Relaxed crystal structures

CsCuZnF6 (Imma), relaxed in PBE:
{"group": "Imma", "cell": {"a": 7.361, "b": 7.389, "c": 10.51}, "sites": [["Cu", "4a", 0, 0, 0], ["Zn", "4c", 0.25, 0.25, 0.25], ["Cs", "4e", 0, 0.25, 0.6235], ["F", "4e", 0, 0.25, 0.9449], ["F", "4e", 0, 0.25, 0.3242], ["F", "16j", 0.1871, 0.0453, 0.1236]]}

NaCuF4 (P21/c), relaxed in PBE:
{"group": "P2_1/c", "cell": {"a": 5.708, "b": 5.25, "c": 6.115, "beta": 113.08}, "sites": [["Cu", "2a", 0, 0, 0], ["Na", "2d", 0.5, 0, 0.5], ["F", "4e", 0.3024, 0.1568, 0.1062], ["F", "4e", 0.1325, 0.7753, 0.2374]]}

CuAlF6 (R32), relaxed in PBE:
{"group": "R32", "cell": {"a": 5.046, "c": 25.887}, "sites": [["Cu", "6c", 0, 0, 0.377], ["Al", "6c", 0, 0, 0.1266], ["F", "9d", 0.5792, 0, 0], ["F", "9e", 0.5804, 0, 0.5], ["F", "18f", 0.4063, 0.0109, 0.2475]]}

CuAlF6 (P21/c), relaxed in PBE:
{"group": "P2_1/c", "cell": {"a": 7.21, "b": 5.026, "c": 5.195, "beta": 92.21}, "sites": [["Cu", "2a", 0, 0, 0], ["Al", "2b", 0.5, 0, 0], ["F", "4e", 0.9451, 0.1865, 0.6881], ["F", "4e", 0.2562, 0.102, -0.0109], ["F", "4e", 0.5444, 0.2609, 0.7631]]}

CuGaF6 (P21/c), relaxed in PBE:
{"group": "P2_1/c", "cell": {"a": 7.306, "b": 5.08, "c": 5.308, "beta": 93.2}, "sites": [["Cu", "2a", 0, 0, 0], ["Ga", "2b", 0.5, 0, 0], ["F", "4e", 0.9423, 0.2009, 0.7007], ["F", "4e", 0.2498, 0.1164, 0.0009], ["F", "4e", 0.5549, 0.3046, 0.8046]]}

CuScF6 (P21/c), relaxed in PBE:
{"group": "P2_1/c", "cell": {"a": 7.581, "b": 5.543, "c": 5.655, "beta": 90.4}, "sites": [["Cu", "2a", 0, 0, 0], ["Sc", "2b", 0.5, 0, 0], ["F", "4e", 0.9569, 0.2752, 0.7216], ["F", "4e", 0.2363, 0.0778, 0.0116], ["F", "4e", 0.5335, 0.2875, 0.7865]]}

CsCuMgF6 (Imma), relaxed in PBE:
{"group": "Imma", "cell": {"a": 7.307, "b": 7.374, "c": 10.405}, "sites": [["Cu", "4a", 0, 0, 0], ["Mg", "4c", 0.25, 0.25, 0.25], ["Cs", "4e", 0, 0.25, 0.619], ["F", "4e", 0, 0.25, 0.9427], ["F", "4e", 0, 0.25, 0.3199], ["F", "16j", 0.1877, 0.0474, 0.1236]]}
